Relaxed point defects in MgSnP2 (Pna21)

Each is one defect in a periodic cell, named by the atoms that it adds and removes. Nearby atoms may have rearranged, and its site needn't be the most stable one. Unless it was free, the lattice is the bulk crystal's, which may come from another functional.

One P vacancy (Mg12P23Sn12, charge +3), relaxed in r2SCAN:
47
Lattice="-7.1162 0 6.7596 0 -8.3329 6.7596 7.1162 8.3329 6.7596" pbc="T T T"
P 0.582 0.972 2.481
Sn -0.591 -1.06 3.364
P -0.559 -0.991 5.894
P -4.157 1.079 5.89
P -0.578 3.148 5.878
P 3.093 5.191 5.924
P -0.66 -5.286 5.96
Mg 0.608 -3.178 6.04
P 2.964 1.041 5.967
Mg -2.954 -1.018 6.64
Sn 0.571 1.069 6.716
Sn 4.143 3.08 6.828
P -3.013 -1.062 9.215
P -2.985 3.041 9.248
P 0.628 5.245 9.23
P -3.101 -5.183 9.254
P 4.194 -1.029 9.339
P 0.581 1.05 9.254
P 4.05 3.11 9.328
P 4.156 7.279 9.31
P -6.516 -3.156 9.433
Mg -4.221 -7.315 10.098
Sn 2.982 5.217 10.146
Mg -0.876 -5.623 10.198
Sn -4.114 -3.12 10.194
Mg -4.227 1.021 10.2
Mg 2.938 1.02 10.229
Mg 6.424 3.087 10.171
Mg -0.533 3.182 10.153
Sn 3.564 -3.18 10.293
Sn -0.896 -0.579 10.284
P -4.032 -3.103 12.709
P -0.549 -0.987 12.667
P 2.946 1.045 12.737
P -0.618 3.132 12.702
P 2.981 5.21 12.666
P -0.502 7.267 12.676
Mg 0.65 -3.111 13.445
Sn -6.527 -7.308 13.488
Sn -2.962 -5.222 13.469
Mg 4.232 -0.99 13.537
Sn 0.583 1.1 13.547
Sn 4.079 3.139 13.501
Mg -2.93 -1.013 13.568
Mg 0.621 5.176 13.605
P 0.507 1.057 16.052
Sn -0.485 -1.047 16.925

One P vacancy (Mg12P23Sn12, charge +1), relaxed in r2SCAN:
47
Lattice="-7.1162 0 6.7596 0 -8.3329 6.7596 7.1162 8.3329 6.7596" pbc="T T T"
P 0.675 0.962 2.518
Sn -0.557 -1.069 3.354
P -0.635 -5.277 5.928
P -0.547 -0.988 5.886
P -4.144 1.041 5.933
P 2.959 1.068 5.939
P 3.001 5.241 5.882
P -0.604 3.141 5.967
Mg 0.625 -3.158 6.2
Sn 4.105 3.153 6.749
Mg -2.914 -1.038 6.786
Sn 0.59 1.067 6.781
P -3.023 -5.22 9.27
P -2.734 -1.117 9.331
P 4.127 -0.974 9.292
P 0.439 1.052 9.3
P -3.168 3.237 9.302
P 4.083 3.193 9.276
P 4.175 7.3 9.293
P -6.454 -3.139 9.365
P 0.583 5.217 9.356
Mg -4.204 -7.32 10.136
Sn -4.041 -3.1 10.143
Sn 2.796 -2.961 10.122
Sn -0.28 -1.211 10.136
Mg 2.878 1.124 10.096
Mg 6.476 3.102 10.114
Mg -4.031 0.986 10.153
Mg -0.737 3.191 10.175
Sn 2.976 5.251 10.163
Mg -0.771 -5.592 10.26
P -4.03 -3.115 12.676
P -0.506 -1.047 12.655
P 2.929 1.074 12.66
P -0.625 3.123 12.708
P 3.025 5.22 12.689
P -0.54 7.285 12.684
Sn -6.525 -7.312 13.511
Mg -2.894 -0.993 13.505
Mg 4.169 -0.996 13.493
Sn 0.56 1.046 13.518
Sn 4.098 3.117 13.504
Mg 0.626 5.185 13.54
Sn -3.006 -5.223 13.553
Mg 0.644 -3.098 13.587
P 0.53 1.02 16.042
Sn -0.605 -1.048 16.921

One P vacancy (Mg12P23Sn12, charge -1), loosely relaxed in r2SCAN:
47
Lattice="-7.1162 0 6.7596 0 -8.3329 6.7596 7.1162 8.3329 6.7596" pbc="T T T"
Sn -0.307 -0.76 3.516
P -0.622 -5.19 5.803
P 2.888 1.025 5.881
P -4.204 1.059 5.861
P -0.57 3.064 5.929
P 3.049 5.219 5.905
P -0.584 -1.093 6.044
Mg 0.617 -3.187 6.724
Mg -3.004 -1.024 6.709
Sn 4.087 3.09 6.738
Sn 0.534 0.973 6.835
Sn 0.597 -7.104 7.02
P -2.97 -5.269 9.232
P 0.6 -3.166 9.308
P -6.495 -3.029 9.33
P -3.026 -1.09 9.286
P 4.184 -1.078 9.279
P 0.531 1.021 9.346
P -3.122 3.043 9.264
P 4.063 3.107 9.262
P 0.624 5.233 9.306
P 4.343 7.286 9.353
Mg 6.493 3.189 10.041
Mg -4.166 -7.37 10.074
Mg -0.62 -5.252 10.135
Sn -4.132 -3.2 10.114
Sn 2.996 -3.132 10.132
Sn -0.625 -1.074 10.118
Mg -4.385 0.933 10.081
Mg -0.672 3.133 10.129
Sn 3.047 5.247 10.125
Mg 2.945 0.988 10.153
P -4.076 -3.167 12.645
P -0.541 -1.047 12.642
P 2.97 5.174 12.649
P 2.97 1.023 12.696
P -0.634 3.133 12.686
P -0.457 7.421 12.699
Sn 4.165 3.126 13.45
Sn -2.991 -5.277 13.465
Mg 0.64 -3.142 13.503
Mg -2.938 -1.046 13.473
Sn 0.57 1.053 13.486
Mg 0.584 5.26 13.533
Mg 4.283 -1.023 13.557
P 0.539 1.05 16.001
Sn -0.543 -1.021 16.945

One P vacancy (Mg12P23Sn12, charge +2, atomic moments summing to 0.4 μB), relaxed in r2SCAN:
47
Lattice="-7.1162 0 6.7596 0 -8.3329 6.7596 7.1162 8.3329 6.7596" pbc="T T T"
P 0.636 0.987 2.499
Sn -0.582 -1.033 3.366
P -0.655 -5.288 5.937
P -0.562 -0.98 5.895
P -4.152 1.057 5.905
P -0.582 3.151 5.919
P 3.055 5.209 5.91
P 2.96 1.056 5.951
Mg 0.61 -3.168 6.054
Mg -2.947 -1.03 6.72
Sn 0.581 1.073 6.753
Sn 4.127 3.109 6.793
P -3.058 -5.203 9.264
P -2.905 -1.082 9.272
P 4.174 -0.989 9.309
P 0.497 1.072 9.28
P -3.043 3.128 9.262
P 4.061 3.152 9.304
P 0.606 5.221 9.304
P 4.16 7.286 9.299
P -6.501 -3.135 9.429
Mg -4.209 -7.32 10.115
Mg 6.444 3.086 10.135
Mg -0.794 -5.549 10.211
Sn -4.084 -3.11 10.162
Sn 3.194 -3.09 10.196
Sn -0.584 -0.962 10.185
Mg -4.119 1.009 10.18
Mg 2.896 1.069 10.152
Mg -0.639 3.19 10.196
Sn 2.978 5.232 10.165
P -4.032 -3.113 12.687
P -0.529 -1.023 12.676
P 2.936 1.057 12.691
P -0.615 3.131 12.726
P 2.998 5.211 12.684
P -0.517 7.271 12.69
Sn -6.525 -7.307 13.498
Sn -2.976 -5.228 13.496
Mg 0.649 -3.1 13.529
Mg -2.919 -1.004 13.528
Mg 4.202 -0.989 13.512
Sn 0.571 1.067 13.53
Sn 4.085 3.125 13.504
Mg 0.624 5.182 13.601
P 0.517 1.03 16.045
Sn -0.538 -1.059 16.935

One Mg vacancy (Mg11P24Sn12, charge -2), loosely relaxed in r2SCAN:
47
Lattice="-7.1162 0 6.7596 0 -8.3329 6.7596 7.1162 8.3329 6.7596" pbc="T T T"
P 0.533 1.043 2.519
Sn -0.544 -1.037 3.439
P -0.377 -1.154 5.936
P -4.132 1.011 5.95
P 2.936 1.055 5.932
P -0.609 3.137 5.888
P 3.027 5.194 5.91
P -0.544 -5.099 6.039
Mg -2.8 -1.063 6.735
Sn 0.514 1.034 6.725
Sn 4.124 3.105 6.769
P 0.625 -3.072 9.147
P -3.039 -5.215 9.285
P -6.511 -3.098 9.279
P -2.935 -1.068 9.308
P 4.162 -1.072 9.289
P 0.52 1.045 9.271
P -3.026 3.141 9.262
P 4.117 3.126 9.307
P 0.618 5.215 9.311
P 4.181 7.274 9.303
Mg -0.598 -5.129 10.06
Sn 2.926 -3.132 10.121
Sn -0.536 -1.096 10.127
Mg -4.176 1.023 10.112
Mg 2.916 1.013 10.109
Mg -0.645 3.127 10.12
Sn 3.007 5.215 10.149
Mg -4.179 -7.318 10.154
Sn -4.133 -3.129 10.182
Mg 6.52 3.175 10.244
P -4.304 -3.194 12.683
P -0.577 -1.042 12.676
P 2.923 1.037 12.68
P -0.609 3.121 12.684
P 3.045 5.19 12.671
P -0.527 7.311 12.657
Sn -6.549 -7.232 13.501
Sn -3.013 -5.171 13.468
Mg 0.623 -3.135 13.505
Mg -3.026 -1.126 13.465
Mg 4.192 -1.032 13.504
Sn 0.541 1.04 13.532
Sn 4.176 3.088 13.507
Mg 0.645 5.211 13.506
P 0.522 1.047 16.063
Sn -0.581 -1.055 16.898

One Mg vacancy (Mg11P24Sn12, charge -1, atomic moments summing to 0.5 μB), loosely relaxed in r2SCAN:
47
Lattice="-7.1162 0 6.7596 0 -8.3329 6.7596 7.1162 8.3329 6.7596" pbc="T T T"
P 0.528 1.035 2.521
Sn -0.542 -1.047 3.428
P -0.312 -1.191 5.932
P -4.14 0.979 5.948
P 2.913 1.11 5.919
P -0.669 3.14 5.88
P 3.005 5.212 5.921
P -0.515 -5.134 6.022
Mg -2.783 -1.096 6.744
Sn 0.501 1.041 6.735
Sn 4.122 3.138 6.779
P 0.636 -3.078 9.133
P -3.031 -5.219 9.286
P -6.541 -3.122 9.267
P -2.936 -1.058 9.314
P 4.16 -1.059 9.318
P 0.51 1.044 9.273
P 4.108 3.125 9.308
P -3.035 3.153 9.281
P 0.616 5.211 9.316
P 4.187 7.272 9.314
Mg -4.179 -7.326 10.147
Mg -0.594 -5.13 10.05
Sn -4.162 -3.129 10.09
Sn 2.923 -3.117 10.14
Sn -0.531 -1.099 10.122
Mg -4.186 1.035 10.11
Mg 2.907 1.022 10.121
Mg -0.644 3.13 10.124
Sn 3.004 5.213 10.147
Mg 6.505 3.144 10.232
P -4.151 -3.109 12.633
P -0.582 -1.047 12.667
P 2.931 1.045 12.689
P -0.616 3.111 12.682
P 3.059 5.186 12.668
P -0.532 7.282 12.658
Sn -6.561 -7.277 13.508
Sn -3.063 -5.229 13.51
Mg 0.601 -3.147 13.515
Mg -3.011 -0.987 13.524
Mg 4.191 -1.028 13.511
Sn 0.543 1.043 13.536
Sn 4.191 3.095 13.507
Mg 0.65 5.192 13.49
P 0.526 1.037 16.064
Sn -0.576 -1.06 16.9

One Sn vacancy (Mg12P24Sn11, charge -4), relaxed in r2SCAN:
47
Lattice="-7.1162 0 6.7596 0 -8.3329 6.7596 7.1162 8.3329 6.7596" pbc="T T T"
P 0.488 0.894 2.296
Sn -0.506 -0.981 3.459
P 2.964 1.075 5.879
P -0.545 3.149 5.875
P 3.082 5.271 5.909
P -0.566 -5.351 6.028
P -0.558 -1.074 6.014
P -4.376 1.131 6.034
Mg 0.574 -3.26 6.704
Mg -3.04 -0.885 6.675
Sn 0.561 1.055 6.72
Sn 4.124 3.138 6.769
P -3.015 3.131 9.245
P -3.039 -5.206 9.268
P 0.61 -3.175 9.311
P -6.547 -3.139 9.342
P 4.17 -1.053 9.268
P -2.976 -1.041 9.29
P 0.541 1.015 9.272
P 4.111 3.138 9.306
P 0.623 5.175 9.253
P 4.191 7.284 9.331
Mg -0.58 -5.404 10.034
Mg -4.348 1.044 10.017
Sn -4.146 -3.136 10.136
Sn 3.007 -3.122 10.121
Sn -0.582 -1.097 10.101
Mg -0.633 3.123 10.128
Mg 2.946 1.015 10.157
Sn 2.986 5.24 10.168
Mg -4.191 -7.31 10.283
Mg 6.515 3.103 10.309
P -0.514 -1.02 12.639
P -4.08 -3.129 12.668
P 2.982 1.101 12.709
P -0.598 3.114 12.697
P 2.919 5.246 12.689
P -0.383 7.485 12.684
Sn -2.993 -5.319 13.411
Mg 0.673 -3.125 13.471
Mg -2.924 -1.023 13.469
Mg 4.389 -0.949 13.501
Sn 4.241 3.226 13.462
Mg 0.508 5.323 13.509
Sn 0.607 1.055 13.574
P 0.509 0.968 16.087
Sn -0.583 -1.149 17.049

One Sn vacancy (Mg12P24Sn11, charge -3, atomic moments summing to 0.5 μB), relaxed in r2SCAN:
47
Lattice="-7.1162 0 6.7596 0 -8.3329 6.7596 7.1162 8.3329 6.7596" pbc="T T T"
P 0.468 0.911 2.276
Sn -0.525 -0.967 3.454
P -0.635 -5.185 5.904
P 2.957 1.064 5.873
P -0.544 3.136 5.909
P 3.093 5.267 5.914
P -0.589 -1.072 6.014
Mg -3.069 -0.872 6.701
Sn 0.565 1.042 6.739
Sn 4.121 3.126 6.748
Mg 0.657 -3.187 6.779
P -3.03 -5.216 9.308
P 0.612 -3.179 9.349
P -6.551 -3.13 9.345
P 4.177 -1.056 9.271
P -2.987 -1.038 9.295
P 0.534 1.008 9.283
P -3.022 3.128 9.255
P 4.089 3.123 9.284
P 0.62 5.171 9.267
P 4.184 7.279 9.333
Mg -4.362 1.052 10.015
Mg -0.567 -5.401 10.088
Sn -4.151 -3.126 10.139
Sn 3.02 -3.12 10.133
Sn -0.593 -1.096 10.106
Mg 2.941 1.003 10.143
Mg -0.638 3.119 10.129
Mg 6.516 3.058 10.143
Sn 2.989 5.227 10.153
Mg -4.2 -7.321 10.283
P -0.514 -1.031 12.637
P -4.052 -3.125 12.669
P 2.99 1.039 12.701
P -0.59 3.125 12.699
P 2.975 5.222 12.688
P -0.325 7.547 12.682
P -4.412 -7.174 12.793
Sn -2.99 -5.313 13.433
Mg 0.682 -3.128 13.482
Mg -2.914 -1.013 13.475
Mg 4.43 -0.99 13.509
Sn 0.6 1.045 13.545
Sn 4.153 3.141 13.527
Mg 0.532 5.335 13.513
P 0.531 0.936 16.05
Sn -0.58 -1.15 17.043

One interstitial P atom (Mg12P25Sn12, charge +1), loosely relaxed in r2SCAN:
49
Lattice="-7.1162 0 6.7596 0 -8.3329 6.7596 7.1162 8.3329 6.7596" pbc="T T T"
P 0.474 1.04 2.532
Sn -0.518 -1.093 3.354
P -0.327 -1.086 5.84
P -0.627 -5.192 5.915
P 2.91 1.116 5.926
P -0.564 3.155 5.914
P 3.031 5.264 5.924
P -4.152 1.044 6.157
Mg -2.648 -1.373 6.581
Sn 4.105 3.156 6.75
Sn 0.466 -7.271 6.797
Mg 0.715 -3.181 6.76
Sn 0.537 1.075 6.787
P -3.001 0.7 7.996
P -6.576 -3.183 9.233
P 4.184 -0.92 9.246
P -2.98 -5.276 9.277
P 0.649 -3.075 9.297
P 0.493 1.068 9.297
P 4.069 3.137 9.27
P -3.066 3.297 9.339
P 0.594 5.236 9.324
P -3.022 -1.074 9.41
P 4.198 7.251 9.361
Sn -4.224 -3.269 10.047
Mg -0.596 -5.146 10.13
Sn -0.536 -1.044 10.144
Mg 2.891 1.071 10.12
Mg 6.445 3.084 10.121
Mg -0.66 3.167 10.149
Sn 2.979 5.196 10.137
Mg -4.107 -7.376 10.184
Sn 3.015 -2.931 10.163
Mg -4.291 1.199 10.167
P -4.064 -3.087 12.546
P -0.544 -1.024 12.667
P 2.93 1.006 12.669
P -0.63 3.098 12.693
P 2.978 5.12 12.669
P -0.56 7.307 12.655
Mg -2.947 -0.953 13.449
Mg 0.654 -3.096 13.528
Sn 0.57 1.06 13.547
Sn 4.109 3.039 13.504
Mg 0.574 5.192 13.457
Sn -2.895 -5.027 13.55
Mg 4.19 -1.014 13.564
P 0.609 1.041 16.091
Sn -0.576 -1.016 16.892

One interstitial P atom (Mg12P25Sn12, charge +3), loosely relaxed in r2SCAN:
49
Lattice="-7.1162 0 6.7596 0 -8.3329 6.7596 7.1162 8.3329 6.7596" pbc="T T T"
P 0.525 1.095 2.549
Sn -0.55 -1.032 3.392
P -0.656 -5.18 5.936
P -0.548 -0.962 5.908
P -4.29 0.884 5.876
P 2.941 1.052 5.877
P 3.215 5.183 5.854
P -0.679 3.238 6.317
Mg -2.924 -1.09 6.737
Sn 0.467 -7.248 6.766
Mg 0.547 -3.103 6.769
Sn 4.156 3.055 6.751
Sn 0.62 1.015 6.862
P -2.885 3.26 9.074
P 0.508 5.217 9.185
P -6.542 -3.092 9.287
P 0.634 -3.136 9.329
P -2.923 -1.091 9.273
P 4.153 -1.023 9.268
P 0.605 0.956 9.344
P 4.11 3.02 9.261
P 4.153 7.235 9.321
P -3.046 -5.211 9.363
Mg -4.228 -7.357 10.076
Mg -0.645 -5.131 10.142
Sn -4.179 -3.105 10.102
Sn 3.009 -3.058 10.127
Mg -4.164 0.939 10.096
Mg 6.501 3.148 10.146
Sn -0.573 -1.088 10.153
Mg 2.965 0.984 10.241
Sn 3.178 5.092 10.181
Mg -0.495 2.956 10.284
P -4.193 -3.111 12.621
P -0.529 7.302 12.649
P -0.561 -0.99 12.656
P -0.582 3.13 12.741
P 3.013 5.143 12.667
P 2.966 1.011 12.762
Sn -3.294 -5.319 13.241
Mg 0.888 -2.896 13.295
Mg -2.943 -1.061 13.494
Mg 4.242 -1.034 13.542
Sn 0.584 1.057 13.535
Mg 0.624 5.236 13.516
Sn 4.115 3.075 13.583
P -1.301 -3.772 14.807
P 0.514 1.051 16.041
Sn -0.624 -0.981 16.904

One interstitial P atom (Mg12P25Sn12, charge -1), loosely relaxed in r2SCAN:
49
Lattice="-7.1162 0 6.7596 0 -8.3329 6.7596 7.1162 8.3329 6.7596" pbc="T T T"
P 0.811 1.537 2.158
P -1.171 0.651 2.345
Sn -0.895 -1.405 3.607
P -3.956 1.097 5.732
P -0.642 -5.105 5.783
P 2.9 1.046 5.933
P -0.521 3.149 5.911
P 3.167 5.32 5.981
P -0.573 -1.127 6.082
Mg -3.017 -1.052 6.756
Sn 0.517 1.035 6.776
Sn 4.054 3.116 6.802
Mg 0.655 -3.2 6.874
P -3.031 -5.041 9.299
P -6.581 -3.152 9.327
P 4.188 -1.053 9.318
P -3.002 -0.984 9.319
P 0.501 1.073 9.314
P 4.021 2.983 9.313
P -3.105 3.145 9.25
P 0.415 5.105 9.28
P 0.614 -3.031 9.412
P 3.906 6.897 9.42
Mg -3.874 -7.345 9.96
Mg 6.455 3.063 10.032
Mg -0.648 -5.137 10.126
Sn -4.203 -3.034 10.145
Sn 3.013 -3.091 10.204
Sn -0.609 -0.999 10.17
Mg 2.889 0.921 10.203
Mg -4.209 1.049 10.161
Mg -0.772 3.082 10.19
Sn 2.73 4.933 10.222
P -0.405 7.415 12.633
P -4.101 -3.108 12.678
P -0.541 -1.015 12.699
P -0.658 3.115 12.747
P 2.942 5.127 12.718
P 2.991 1.004 12.763
Sn -6.346 -7.084 13.231
Sn -2.916 -5.172 13.476
Mg 0.723 -3.093 13.497
Mg -2.938 -1.015 13.533
Sn 0.586 1.06 13.558
Sn 4.147 3.107 13.55
Mg 0.558 5.241 13.55
Mg 4.456 -0.876 13.771
P 0.672 1.006 16.067
Sn -0.526 -1.052 16.893

One interstitial P atom (Mg12P25Sn12, charge -3), loosely relaxed in r2SCAN:
49
Lattice="-7.1162 0 6.7596 0 -8.3329 6.7596 7.1162 8.3329 6.7596" pbc="T T T"
P 0.669 1.048 2.547
Sn -0.456 -1.056 3.366
P -4.189 0.812 5.779
P -0.558 -5.268 5.924
P -0.487 -1.084 5.901
P -0.567 3.083 5.92
P 2.992 5.015 6.034
P 3.003 0.808 6.09
Mg 0.672 -3.191 6.773
Mg -2.885 -1.134 6.761
Sn 0.6 1.016 6.793
Sn 4.068 2.954 6.949
P 4.586 -0.056 8.947
P -3.404 3.015 9.02
P -6.483 -3.156 9.244
P -2.829 -5.162 9.269
P 0.681 -3.004 9.277
P -2.978 -1.046 9.301
P 0.404 1.153 9.32
P 4.321 7.303 9.28
P 0.595 5.293 9.448
P 4.091 3.154 9.478
Mg -3.967 -7.276 10.028
Mg -0.42 -5.101 10.12
Sn -4.095 -3.173 10.072
Sn -0.589 -1.052 10.121
Mg 6.53 3.079 10.128
Mg -0.927 3.254 10.101
Sn 3.042 5.312 10.136
Mg 2.801 1.086 10.248
Mg -4.106 0.975 10.319
Sn 2.83 -2.053 10.487
P -4.107 -3.345 12.553
P -0.555 -1.107 12.655
P -0.716 3.036 12.691
P 3.029 5.149 12.689
P -0.584 7.292 12.673
P 2.92 0.985 12.757
Sn -3.003 -5.48 13.355
Mg 0.583 5.141 13.414
Sn -6.513 -7.342 13.532
Mg 4.115 -1.182 13.513
Sn 4.15 3.052 13.503
Mg 0.638 -3.153 13.646
Sn 0.491 1.002 13.564
Mg -2.849 -1.498 13.747
P -2.59 -3.291 15.855
P 0.797 1.127 16.057
Sn -0.526 -0.865 16.892

One interstitial P atom (Mg12P25Sn12, charge +2, atomic moments summing to 0.5 μB), loosely relaxed in r2SCAN:
49
Lattice="-7.1162 0 6.7596 0 -8.3329 6.7596 7.1162 8.3329 6.7596" pbc="T T T"
P 0.568 1.116 2.552
Sn -0.523 -1.006 3.377
P -0.639 -5.199 5.928
P -0.532 -0.97 5.898
P -4.277 0.895 5.851
P 2.972 1.031 5.919
P 3.181 5.172 5.864
P -0.677 3.193 6.262
Mg -2.907 -1.072 6.739
Mg 0.537 -3.111 6.768
Sn 4.157 3.062 6.789
Sn 0.63 1.012 6.859
P -3.016 3.196 9.104
P 0.561 5.166 9.238
P -3.037 -5.203 9.342
P -6.535 -3.084 9.276
P 0.609 -3.127 9.332
P -2.928 -1.069 9.278
P 4.158 -1.032 9.298
P 0.586 0.977 9.349
P 4.104 3.093 9.295
P 4.213 7.284 9.303
Mg -4.218 -7.347 10.048
Sn -4.172 -3.101 10.082
Sn 2.985 -3.07 10.129
Mg -4.147 0.964 10.129
Mg 6.495 3.154 10.133
Mg -0.651 -5.137 10.163
Sn -0.575 -1.075 10.156
Mg 2.968 1.023 10.214
Sn 3.101 5.199 10.155
Mg -0.559 2.983 10.254
P -4.215 -3.1 12.6
P -0.527 7.287 12.645
P -0.541 -0.995 12.658
P 2.966 1.027 12.746
P -0.591 3.129 12.73
P 3.037 5.171 12.67
Sn -3.321 -5.296 13.263
Mg 0.855 -2.93 13.363
Sn -6.629 -7.267 13.527
Mg -2.913 -1.106 13.525
Mg 4.237 -1.033 13.524
Sn 0.583 1.066 13.53
Mg 0.647 5.225 13.501
Sn 4.122 3.095 13.561
P -1.304 -3.933 14.805
P 0.509 1.04 16.036
Sn -0.587 -1.032 16.89

One interstitial P atom (Mg12P25Sn12, charge -2, atomic moments summing to 0.5 μB), loosely relaxed in r2SCAN:
49
Lattice="-7.1162 0 6.7596 0 -8.3329 6.7596 7.1162 8.3329 6.7596" pbc="T T T"
P 0.699 1.045 2.546
Sn -0.451 -1.039 3.368
P -4.204 0.775 5.703
P -0.449 -1.088 5.903
P -0.54 3.066 5.89
P -0.538 -5.255 5.951
P 3.036 0.867 6.088
P 2.944 5.145 6.066
Mg -2.855 -1.118 6.74
Mg 0.727 -3.186 6.773
Sn 0.621 1.015 6.787
Sn 4.069 3.056 6.888
P -3.376 2.83 8.917
P -2.854 -5.186 9.268
P -6.463 -3.139 9.252
P 0.695 -2.997 9.299
P -2.94 -1.081 9.284
P 4.316 -0.354 9.298
P 0.435 1.133 9.316
P 4.32 7.338 9.286
P 4.135 3.266 9.417
P 0.563 5.276 9.449
Mg -4.074 -7.281 9.962
Mg -0.424 -5.134 10.097
Sn -4.083 -3.174 10.088
Sn -0.578 -1.04 10.15
Mg -0.907 3.179 10.092
Sn 3.019 5.372 10.131
Mg 6.539 3.149 10.169
Mg -4.096 0.892 10.322
Mg 2.792 1.339 10.266
Sn 2.908 -2.29 10.427
P -4.044 -3.326 12.574
P -0.576 -1.061 12.687
P -0.705 3.09 12.663
P 3.049 5.166 12.676
P -0.563 7.299 12.712
P 2.905 1.021 12.756
Sn -2.985 -5.535 13.259
Mg 0.619 5.159 13.435
Sn -6.478 -7.331 13.539
Mg 4.15 -1.092 13.533
Sn 0.487 1.048 13.539
Sn 4.167 3.08 13.504
Mg 0.552 -3.142 13.652
Mg -2.878 -1.388 13.769
P -2.558 -3.508 15.798
P 0.649 1.116 16.041
Sn -0.548 -0.905 16.948

One interstitial Mg atom (Mg13P24Sn12, charge +2), relaxed in r2SCAN:
49
Lattice="-7.1162 0 6.7596 0 -8.3329 6.7596 7.1162 8.3329 6.7596" pbc="T T T"
P 0.551 1.015 2.546
Sn -0.561 -1.07 3.4
P -0.687 -5.365 5.898
P -4.174 1.06 5.934
P 3.054 5.128 5.943
P -0.48 -1.004 5.956
P 2.906 0.962 6.011
Mg 0.5 -3.335 6.583
Sn 0.436 1.249 6.621
Mg -2.921 -1.026 6.751
Sn 4.149 3.046 6.801
Mg 1.856 -1.055 7.867
P 0.713 -3.041 9.2
P 0.613 0.939 9.172
P -3.034 -5.194 9.315
P -6.515 -3.136 9.343
P -2.97 -1.066 9.312
P 4.16 -1.101 9.286
P -2.964 3.062 9.311
P 4.09 3.117 9.308
P 0.63 5.183 9.318
P 4.178 7.274 9.346
Mg -0.615 -5.175 9.992
Mg -4.179 -7.314 10.142
Sn -0.616 -1.065 10.128
Mg -0.545 3.078 10.144
Mg 6.483 3.094 10.115
Sn 3.082 -3.206 10.209
Sn -4.146 -3.118 10.165
Mg -4.186 0.99 10.18
Mg 3 1.037 10.21
Sn 3.01 5.209 10.169
P -0.712 -5.058 12.578
P -0.349 -1.055 12.611
P -4.15 -3.056 12.733
P 2.974 1.019 12.733
P -0.602 3.069 12.688
P 3.032 5.202 12.687
P -0.542 7.238 12.665
Mg -2.653 -1.09 13.423
Sn -6.55 -7.357 13.541
Sn 0.614 1.062 13.541
Mg 0.632 5.158 13.529
Sn -3.067 -5.196 13.553
Mg 0.685 -3.159 13.55
Mg 4.202 -1.069 13.556
Sn 4.082 3.109 13.551
P 0.541 1.007 16.05
Sn -0.519 -1.079 16.908

One interstitial Mg atom (Mg13P24Sn12, charge +1, atomic moments summing to 0.5 μB), relaxed in r2SCAN:
49
Lattice="-7.1162 0 6.7596 0 -8.3329 6.7596 7.1162 8.3329 6.7596" pbc="T T T"
P 0.563 1.02 2.559
Sn -0.548 -1.067 3.425
P -0.685 -5.375 5.9
P -4.159 1.059 5.946
P 3.072 5.122 5.933
P -0.459 -0.961 5.966
P 2.95 0.936 5.995
Mg 0.449 -3.308 6.582
Sn 0.444 1.362 6.619
Mg -2.888 -1.023 6.768
Sn 4.158 3.023 6.786
Mg 1.812 -1.02 7.842
P 0.7 -3.045 9.193
P 0.591 0.907 9.205
P -3.062 -5.206 9.3
P -6.516 -3.136 9.338
P -2.933 -1.085 9.332
P 4.138 -1.102 9.27
P -2.955 3.069 9.293
P 4.092 3.109 9.304
P 0.635 5.161 9.321
P 4.191 7.272 9.346
Mg -0.637 -5.158 9.95
Mg -0.536 3.044 10.139
Mg 6.485 3.089 10.116
Mg -4.182 -7.327 10.154
Sn 3.067 -3.208 10.192
Sn -4.143 -3.118 10.174
Sn -0.584 -1.09 10.21
Mg -4.158 0.981 10.178
Mg 2.966 1.031 10.198
Sn 3.014 5.204 10.166
P -0.764 -4.941 12.48
P -4.205 -3.048 12.741
P -0.368 -1.087 12.697
P 2.975 1.002 12.719
P -0.583 3.073 12.688
P 3.05 5.205 12.688
P -0.525 7.232 12.667
Mg -2.684 -1.102 13.436
Sn -3.065 -5.162 13.528
Sn 0.612 1.047 13.541
Sn 4.074 3.09 13.541
Mg 0.647 5.156 13.532
Sn -6.538 -7.361 13.552
Mg 0.701 -3.177 13.558
Mg 4.218 -1.076 13.551
P 0.546 0.999 16.054
Sn -0.538 -1.091 16.898

One interstitial Sn atom (Mg12P24Sn13, charge +4), relaxed in r2SCAN:
49
Lattice="-7.1162 0 6.7596 0 -8.3329 6.7596 7.1162 8.3329 6.7596" pbc="T T T"
P 0.527 1.086 2.551
Sn -0.539 -1.015 3.429
P -4.356 0.772 5.836
P 2.815 1.27 5.835
P -0.529 -0.972 5.943
P 3.211 5.227 5.902
P -0.606 -5.176 5.957
P -0.778 3.174 6.013
Sn 0.438 -7.283 6.802
Mg 0.637 -3.074 6.78
Mg -2.913 -1.125 6.761
Sn 0.516 1.103 6.842
Sn 4.19 3.113 6.815
P -2.962 3.237 9.124
P 4.282 -1.232 9.209
P -3.058 -5.212 9.285
P 0.564 -3.124 9.333
P -2.925 -1.027 9.315
P 0.591 1.021 9.342
P 4.148 3.106 9.31
P 0.554 5.222 9.309
P 4.196 7.274 9.335
P -6.472 -3.077 9.405
Mg -4.214 -7.331 10.053
Mg -0.679 -5.186 10.129
Sn -4.074 -3.097 10.122
Sn -0.572 -1.056 10.142
Mg -4.19 1.02 10.072
Mg 2.974 1.04 10.122
Sn 3.086 5.188 10.14
Sn 2.884 -3.159 10.195
Mg -0.559 3.063 10.249
Mg 6.535 3.174 10.183
P 2.984 5.159 12.647
P -3.993 -3.193 12.719
P -0.612 -1.019 12.7
P 2.961 1.017 12.668
P -0.58 3.097 12.743
P -0.567 7.254 12.746
Sn -3.253 -5.547 13.315
Mg -3.092 -0.737 13.321
Mg 0.888 -3.002 13.378
Sn 4.116 3.105 13.51
Mg 4.198 -0.96 13.581
Sn 0.596 1.042 13.561
Mg 0.641 5.181 13.607
Sn -1.729 -3.164 14.519
P 0.506 1.059 16.061
Sn -0.474 -0.994 17.034
